Relaxed surfaces of LaAu3O6 (C2/m)

Miller indices refer to the conventional cell with roughly a = 12.6 Å, b = 7.0 Å, c = 4.2 Å, beta = 127.1°. A slab's termination, or an adsorbate's site, needn't be the most stable one. Unless it was free, the lattice is the bulk crystal's, which may come from another functional.

A (001) slab (12 Au, 4 La and 24 O atoms), relaxed in r2SCAN+rVV10:
40
Lattice="7.0358 0 0 3.5179 6.2978 0 0 0 27.2181" pbc="T T F"
O 7.036 2.538 7.888
O 5.522 5.161 8.047
O 8.55 5.161 8.047
Au 3.518 0.079 8.508
Au 5.29 3.246 8.551
Au 8.782 3.246 8.551
La 7.036 0.138 8.747
O 2.057 1.327 9.028
O 4.979 1.327 9.028
O 3.518 3.894 9.306
O 3.518 6.252 11.203
O 1.481 2.478 11.561
O 5.555 2.478 11.561
La 3.518 3.699 11.84
Au 1.766 0.568 11.99
Au 5.27 0.568 11.99
Au 7.036 3.715 11.99
O 5.541 4.944 12.393
O 8.531 4.944 12.393
O 3.518 1.203 12.765
O 3.518 3.821 14.453
O 1.495 0.079 14.825
O 5.541 0.079 14.825
Au 7.036 1.309 15.228
Au 5.27 4.455 15.228
Au 8.802 4.455 15.228
La 3.518 1.324 15.378
O 1.481 2.545 15.658
O 5.555 2.545 15.658
O 7.036 5.069 16.015
O 3.518 1.129 17.912
O 4.979 3.696 18.19
O 9.093 3.696 18.19
La 7.036 4.885 18.471
Au 1.746 1.777 18.667
Au 5.29 1.777 18.667
Au 3.518 4.944 18.71
O 5.032 6.16 19.171
O 9.039 6.16 19.171
O 7.036 2.485 19.33

A (001) slab (18 Au, 6 La and 36 O atoms), relaxed in r2SCAN+rVV10 with the first 20 atoms held:
60
Lattice="7.0358 0 0 3.5179 6.2978 0 0 0 33.8981" pbc="T T F"
O 3.518 3.766 14.5
O 1.485 0.015 14.848
O 5.551 0.015 14.848
La 3.518 1.249 15.279
Au 7.036 1.249 15.279
Au 5.277 4.398 15.279
Au 8.795 4.398 15.279
O 1.485 2.484 15.71
O 5.551 2.484 15.71
O 7.036 5.031 16.058
O 3.518 1.242 17.84
O 5.003 3.789 18.188
O 9.069 3.789 18.188
Au 1.759 1.874 18.619
Au 5.277 1.874 18.619
Au 3.518 5.023 18.619
La 7.036 5.023 18.619
O 5.003 6.257 19.05
O 9.069 6.257 19.05
O 7.036 2.506 19.398
O 7.036 2.508 7.901
O 5.523 5.125 8.061
O 8.549 5.125 8.061
Au 3.518 0.044 8.524
Au 5.288 3.212 8.571
Au 8.784 3.212 8.571
La 7.036 0.102 8.726
O 2.055 1.291 9.042
O 4.98 1.291 9.042
O 3.518 3.862 9.334
O 3.518 6.274 11.189
O 1.483 2.511 11.541
O 5.553 2.511 11.541
La 3.518 3.738 11.892
Au 1.763 0.597 11.965
Au 5.273 0.597 11.965
Au 7.036 3.746 11.967
O 5.545 4.978 12.38
O 8.526 4.978 12.38
O 3.518 1.232 12.729
O 7.036 5.041 21.169
O 2.027 1.295 21.518
O 5.008 1.295 21.518
Au 3.518 2.527 21.931
Au 5.281 5.675 21.933
Au 8.791 5.675 21.933
La 7.036 2.535 22.006
O 5.001 3.762 22.357
O 9.071 3.762 22.357
O 3.518 6.296 22.709
O 7.036 2.411 24.564
O 5.573 4.982 24.856
O 8.498 4.982 24.856
La 3.518 6.171 25.172
Au 1.77 3.061 25.327
Au 5.266 3.061 25.327
Au 7.036 6.228 25.374
O 2.005 1.148 25.837
O 5.031 1.148 25.837
O 3.518 3.765 25.997
